Relaxed point defects in SnSi7 (I-42m)

Each is one defect in a periodic cell, named by the atoms that it adds and removes. Nearby atoms may have rearranged, and its site needn't be the most stable one. Unless it was free, the lattice is the bulk crystal's, which may come from another functional.

One interstitial Sn atom (Si42Sn7, charge -1, atomic moments summing to 0.3 μB), relaxed in r2SCAN+rVV10:
49
Lattice="2.7849 -8.3548 -5.5591 2.7849 8.3548 -5.5591 8.3548 -2.7849 5.5591" pbc="T T T"
Sn 6.507 -0.723 -10.101
Si 5.594 -2.824 -8.256
Si 6.923 -1.282 -6.971
Si 4.325 1.312 -6.968
Si 4.3 -4.32 -6.947
Si 5.623 -5.583 -5.522
Sn 2.832 -2.793 -5.531
Sn 8.397 -2.788 -5.516
Si 5.623 0.007 -5.524
Si 11.227 -0.012 -5.466
Sn 2.81 2.799 -5.537
Si 6.925 -4.285 -4.057
Si 4.326 -1.303 -4.078
Si 9.88 -1.301 -4.055
Si 6.913 1.319 -4.062
Si 4.29 4.279 -4.065
Si 12.385 -4.308 -3.983
Si 4.436 -6.75 -3.912
Si 5.617 -2.789 -2.761
Si 2.835 0.011 -2.791
Si 8.388 0.005 -2.757
Si 5.588 2.793 -2.765
Si 2.846 -5.552 -2.706
Si 8.412 -5.569 -2.725
Si 11.17 -2.754 -2.722
Si 5.718 -8.275 -2.604
Si 9.482 -9.452 -1.648
Si 1.589 -1.547 -1.559
Si 7.07 4.139 -1.486
Si 4.155 -4.073 -1.409
Si 9.696 -4.077 -1.411
Si 7.094 -1.485 -1.433
Si 4.124 1.493 -1.437
Si 9.695 1.504 -1.442
Si 7.195 -7.007 -1.285
Sn 10.206 4.914 -1.078
Si 2.801 -2.803 -0.012
Si 8.379 -2.794 0.021
Sn 5.595 -0.002 0.021
Si 8.352 2.807 -0.018
Sn 5.626 -5.531 0.061
Si 3.972 -1.396 1.422
Si 9.765 -7.096 1.502
Si 7.084 -4.027 1.536
Si 9.684 -1.487 1.475
Si 7.082 1.492 1.48
Si 5.44 -2.677 2.634
Si 8.402 -5.61 2.734
Si 8.404 0.014 2.776

One interstitial Sn atom (Si42Sn7, charge -3, atomic moments summing to 0.4 μB), loosely relaxed in r2SCAN+rVV10:
49
Lattice="2.7849 -8.3548 -5.5591 2.7849 8.3548 -5.5591 8.3548 -2.7849 5.5591" pbc="T T T"
Sn 5.549 -0.007 -11.029
Si 5.586 -2.808 -8.263
Si 8.307 0.038 -8.213
Si 4.282 1.305 -6.989
Si 6.852 -1.301 -6.924
Si 4.387 -4.293 -6.83
Sn 8.361 -2.787 -5.468
Si 5.544 -0.003 -5.507
Sn 2.783 2.772 -5.511
Sn 8.308 2.786 -5.497
Si 5.639 -5.611 -5.416
Si 4.222 -1.285 -4.061
Si 9.938 -1.295 -4.091
Si 4.278 4.336 -4.104
Si 4.255 -6.861 -4.003
Si 6.905 -4.283 -3.997
Si 12.438 -4.318 -4.016
Si 6.833 1.272 -3.998
Si 9.92 -6.818 -3.841
Si 5.541 -2.761 -2.79
Si 2.688 0.023 -2.833
Si 8.398 -0.029 -2.8
Si 5.513 2.834 -2.781
Si 2.778 -5.512 -2.728
Si 8.377 -5.532 -2.665
Si 11.15 -2.815 -2.743
Si 11.108 2.773 -2.72
Si 8.26 5.517 -2.632
Si 7.733 -2.175 -2.046
Sn 5.642 -0.144 -1.653
Si 3.846 1.662 -1.601
Si 9.674 -9.651 -1.433
Si 7.071 -7.026 -1.382
Si 4.098 -4.015 -1.403
Si 9.542 -3.929 -1.379
Si 1.462 -1.439 -1.43
Si 9.628 1.45 -1.395
Si 6.995 4.005 -1.328
Si 8.414 -8.335 0.013
Sn 11.117 -5.513 -0.046
Si 2.79 -2.695 0.013
Si 8.324 2.717 0.092
Si 8.164 -2.657 0.173
Sn 6.231 -0.675 0.893
Si 9.668 -7.002 1.489
Si 9.603 -1.448 1.502
Si 6.973 -4.083 1.582
Si 3.974 -1.488 1.651
Si 8.476 0.034 2.943

One interstitial Si atom (Si43Sn6, charge -2), loosely relaxed in r2SCAN+rVV10:
49
Lattice="2.7849 -8.3548 -5.5591 2.7849 8.3548 -5.5591 8.3548 -2.7849 5.5591" pbc="T T T"
Si 5.587 -2.689 -8.192
Si 4.278 -4.324 -7.104
Si 4.275 1.206 -7.121
Si 6.857 -1.174 -6.916
Sn 3.323 3.44 -6.484
Si 5.581 -5.573 -5.607
Sn 8.341 -2.774 -5.582
Sn 13.903 -2.813 -5.531
Si 11.087 0.014 -5.489
Si 5.48 0.07 -5.507
Si 5.439 5.44 -5.544
Si 4.321 -6.881 -4.152
Si 2.12 3.495 -4.152
Si 6.848 -4.257 -4.11
Si 12.452 -4.312 -4.051
Si 4.22 -1.312 -4.098
Si 9.774 -1.307 -4.076
Si 6.8 1.386 -4.124
Si 4.291 4.271 -3.82
Si 8.233 0.016 -2.875
Si 5.568 -8.332 -2.765
Si 2.821 -5.627 -2.828
Si 8.326 -5.557 -2.767
Si 5.54 -2.782 -2.782
Si 11.094 -2.82 -2.818
Si 2.763 -0.03 -2.757
Si 5.624 2.772 -2.653
Si 8.317 5.564 -2.73
Si 9.454 1.612 -1.707
Si 4.045 -4.101 -1.474
Si 7.01 -1.437 -1.468
Si 4.089 1.455 -1.453
Si 7.038 -7.033 -1.422
Si 9.644 -4.081 -1.435
Si 1.432 -1.524 -1.44
Si 9.562 -9.678 -1.346
Si 7.125 4.036 -1.331
Si 8.409 -2.651 -0.061
Sn 11.117 -5.647 -0.004
Sn 5.571 -5.497 0.009
Sn 5.502 -0.043 0.069
Si 8.43 2.657 0.106
Si 7.064 -3.921 1.402
Si 4 -1.555 1.503
Si 9.684 -1.439 1.523
Si 7.011 1.444 1.531
Si 9.617 -7.064 1.552
Si 8.287 -5.474 2.697
Si 8.238 -0.065 2.864

One interstitial Si atom (Si43Sn6, charge -4), loosely relaxed in r2SCAN+rVV10:
49
Lattice="2.7849 -8.3548 -5.5591 2.7849 8.3548 -5.5591 8.3548 -2.7849 5.5591" pbc="T T T"
Sn 5.543 -0.026 -11.015
Si 5.568 -2.815 -8.276
Si 8.285 -0.027 -8.297
Si 5.579 2.795 -8.317
Si 4.27 1.294 -6.99
Si 4.328 -4.319 -6.944
Si 6.794 -1.293 -6.948
Sn 2.808 -2.765 -5.574
Sn 8.354 -2.81 -5.581
Si 5.593 -5.606 -5.474
Si 5.516 -0.003 -5.504
Sn 8.38 2.76 -5.526
Si 6.901 -4.285 -4.071
Si 9.861 -1.304 -4.126
Si 6.851 1.31 -4.069
Si 4.263 4.318 -4.085
Si 4.281 -6.878 -4.022
Si 12.425 -4.313 -4.009
Si 4.234 -1.281 -4.016
Si 8.378 -5.562 -2.793
Si 5.579 -2.804 -2.803
Si 11.131 -2.78 -2.775
Si 2.732 0.038 -2.792
Si 8.39 0 -2.843
Si 5.533 2.807 -2.815
Si 7.174 -1.56 -1.563
Si 9.676 -9.677 -1.456
Si 7.09 -7.094 -1.5
Si 1.45 -1.435 -1.459
Si 9.67 1.519 -1.51
Si 3.999 1.586 -1.516
Si 7.06 4.06 -1.479
Si 4.118 -4.073 -1.419
Si 9.634 -4.039 -1.427
Sn 5.547 -0.049 -0.347
Si 2.753 -2.754 -0.056
Si 8.395 2.806 -0.05
Si 8.394 -8.355 -0.001
Si 8.34 -2.761 0.026
Sn 11.131 0.038 -0.01
Si 7.122 1.524 1.447
Si 9.69 -7.04 1.48
Si 7.045 -4.048 1.482
Si 3.988 -1.491 1.487
Si 9.626 -1.443 1.467
Si 5.636 -0.055 2.287
Si 8.373 -5.537 2.736
Si 5.558 -2.787 2.766
Si 8.373 0.005 2.8

One interstitial Si atom (Si43Sn6, charge +1, atomic moments summing to 0.3 μB), loosely relaxed in r2SCAN+rVV10:
49
Lattice="2.7849 -8.3548 -5.5591 2.7849 8.3548 -5.5591 8.3548 -2.7849 5.5591" pbc="T T T"
Si 5.561 2.771 -8.355
Si 5.582 -2.81 -8.349
Si 8.288 0.002 -8.342
Si 4.318 -4.295 -7.018
Si 6.841 -1.315 -7.018
Si 4.282 1.283 -7.033
Si 5.572 -5.595 -5.555
Sn 2.808 -2.815 -5.582
Sn 8.362 -2.791 -5.593
Si 5.564 -0.014 -5.57
Si 11.151 -0.02 -5.559
Sn 2.808 2.79 -5.596
Sn 8.296 2.824 -5.514
Sn 2.853 8.248 -5.487
Si 4.259 -6.858 -4.092
Si 6.877 -4.271 -4.133
Si 12.425 -4.312 -4.077
Si 4.276 -1.32 -4.117
Si 9.844 -1.327 -4.115
Si 6.856 1.27 -4.092
Si 4.283 4.273 -4.123
Si 8.401 -8.401 -2.882
Si 8.357 -5.545 -2.804
Si 5.582 -2.803 -2.818
Si 11.146 -2.799 -2.791
Si 2.792 -0.017 -2.817
Si 8.372 -0.01 -2.808
Si 5.57 2.789 -2.807
Si 4.096 -4.089 -1.489
Si 9.68 -4.102 -1.458
Si 1.5 -1.495 -1.496
Si 7.109 -1.539 -1.511
Si 4.049 1.52 -1.51
Si 9.679 1.474 -1.496
Si 7.058 4.076 -1.48
Si 9.756 -9.727 -1.411
Si 7.004 -7.037 -1.434
Sn 5.599 0.001 -0.177
Si 2.789 -2.799 -0.054
Si 8.393 2.795 -0.065
Si 8.379 -2.808 -0.019
Si 9.673 -7.058 1.444
Si 7.09 -4.101 1.444
Si 4.081 -1.476 1.444
Si 9.703 -1.504 1.418
Si 7.102 1.471 1.437
Si 8.372 -5.587 2.744
Si 5.6 -2.83 2.759
Si 8.45 -0.046 2.766

One interstitial Si atom (Si43Sn6, charge -1, atomic moments summing to 0.4 μB), loosely relaxed in r2SCAN+rVV10:
49
Lattice="2.7849 -8.3548 -5.5591 2.7849 8.3548 -5.5591 8.3548 -2.7849 5.5591" pbc="T T T"
Si 5.49 -2.752 -8.267
Si 8.347 -0.005 -8.308
Si 4.407 1.101 -7.126
Si 4.212 -4.297 -7.017
Si 6.841 -1.267 -6.958
Sn 3.594 3.365 -6.512
Si 5.591 -5.56 -5.601
Si 5.504 5.533 -5.557
Sn 8.338 -2.755 -5.542
Sn 13.901 -2.808 -5.538
Si 5.591 -0.006 -5.478
Si 11.092 0.013 -5.485
Si 4.355 -6.909 -4.168
Si 6.846 -4.254 -4.092
Si 12.39 -4.282 -4.082
Si 4.234 -1.304 -4.078
Si 6.871 1.363 -4.065
Si 9.795 -1.282 -4.034
Si 4.183 4.28 -4.011
Si 2.884 -5.653 -2.863
Si 5.543 -2.78 -2.766
Si 11.096 -2.809 -2.78
Si 2.765 0.02 -2.782
Si 5.533 2.786 -2.773
Si 11.091 2.81 -2.778
Si 8.301 -5.559 -2.746
Si 8.312 0.015 -2.736
Si 8.314 5.584 -2.749
Si 4.066 -4.108 -1.46
Si 1.451 -1.482 -1.463
Si 4.089 1.482 -1.463
Si 9.562 -9.672 -1.352
Si 7.025 -7.046 -1.406
Si 9.624 -4.081 -1.419
Si 7.01 -1.463 -1.435
Si 9.573 1.525 -1.408
Si 7.003 4.098 -1.432
Sn 11.095 -5.603 0.034
Sn 5.578 -5.512 0.032
Si 8.369 -2.703 -0.013
Sn 5.518 -0.004 0.045
Si 8.279 2.774 0.051
Si 10.242 0.787 1.1
Si 7.06 -3.982 1.468
Si 4.039 -1.503 1.495
Si 9.643 -1.415 1.497
Si 6.991 1.476 1.53
Si 9.635 -7.087 1.554
Si 8.242 -0.04 2.864

One interstitial Si atom (Si85Sn12, charge +2), relaxed in r2SCAN+rVV10:
97
Lattice="-8.3548 -8.3548 -5.5591 8.3548 -8.3548 -5.5591 5.5699 -5.5699 11.1182" pbc="T T T"
Si 1.49 -15.224 -9.672
Si -0.006 -13.935 -8.359
Si 1.251 -12.385 -7.071
Si 1.318 -18.014 -7.031
Sn 2.78 -13.92 -5.735
Si -0.011 -11.124 -5.56
Si 5.619 -11.102 -5.61
Si 4.29 -18.034 -4.118
Si 1.291 -15.423 -4.122
Si -1.318 -12.423 -4.12
Si 4.3 -12.415 -4.138
Si -4.267 -9.846 -4.12
Si 1.287 -9.814 -4.123
Si 6.878 -9.837 -4.095
Si -1.288 -6.868 -4.12
Si 4.267 -6.867 -4.102
Si 2.813 -13.897 -2.877
Si 2.804 -16.774 -2.773
Si -0.059 -13.911 -2.773
Si 5.642 -13.94 -2.775
Si -2.793 -11.136 -2.782
Si 2.775 -11.073 -2.777
Si 8.366 -11.138 -2.792
Si -5.568 -8.363 -2.803
Si 5.574 -8.351 -2.789
Si 0.003 -8.338 -2.778
Si -2.769 -5.565 -2.804
Si 2.786 -5.566 -2.784
Si -4.081 -12.626 -1.464
Si -1.491 -9.644 -1.48
Si -4.037 -7.094 -1.509
Si 7.05 -7.05 -1.469
Si 1.492 -7.049 -1.462
Si -1.466 -4.095 -1.479
Si 4.08 -4.084 -1.461
Si 4.142 -15.281 -1.395
Si 1.43 -12.572 -1.393
Si 7.078 -12.6 -1.447
Si 4.11 -9.635 -1.442
Si 2.786 -13.925 0.047
Si 8.367 -13.921 -0.008
Sn 5.578 -11.135 0.006
Si -2.778 -8.359 0
Si 8.335 -8.384 -0.04
Si 2.785 -8.343 -0.003
Sn 0.011 -5.562 -0.004
Sn 5.565 -5.572 -0.01
Si 2.785 -2.786 -0.006
Sn 5.648 -16.782 0.073
Sn -0.067 -11.072 0.078
Si -1.456 -7.074 1.436
Si 4.062 -18.208 1.461
Si 1.476 -15.239 1.475
Si 7.077 -15.199 1.462
Si -1.501 -12.647 1.472
Si 4.099 -12.614 1.472
Si 9.656 -12.624 1.451
Si 1.512 -9.639 1.47
Si 7.064 -9.649 1.47
Si 4.087 -7.052 1.453
Si 1.496 -4.085 1.453
Si 2.789 -16.713 2.788
Si 8.374 -16.699 2.764
Si 0.001 -13.925 2.788
Si 5.579 -13.923 2.783
Si 11.147 -13.919 2.768
Si -2.786 -11.151 2.792
Si 2.791 -11.138 2.787
Si 8.356 -11.146 2.771
Si 0.015 -8.351 2.789
Si 5.565 -8.355 2.773
Si 2.79 -5.568 2.776
Si 4.27 -15.403 4.092
Si 9.841 -15.394 4.088
Si 1.308 -12.445 4.097
Si 6.87 -12.43 4.096
Si 12.434 -12.446 4.104
Si -1.278 -9.858 4.084
Si 9.828 -9.86 4.113
Si 4.274 -9.837 4.101
Si 1.31 -6.863 4.1
Si 6.854 -6.888 4.116
Sn 8.362 -13.914 5.549
Sn 2.79 -13.924 5.555
Si 0.012 -11.15 5.552
Si 11.14 -11.15 5.557
Si 5.576 -11.134 5.551
Sn 2.787 -8.355 5.556
Sn 8.358 -8.358 5.562
Si 5.563 -5.568 5.556
Sn 2.786 -2.793 5.551
Si 1.3 -9.844 7.004
Si 6.872 -9.845 7.01
Si 4.272 -6.873 7.011
Si 5.582 -8.35 8.326
Si 7.055 -7.058 9.659
Sn 5.571 -5.572 11.111
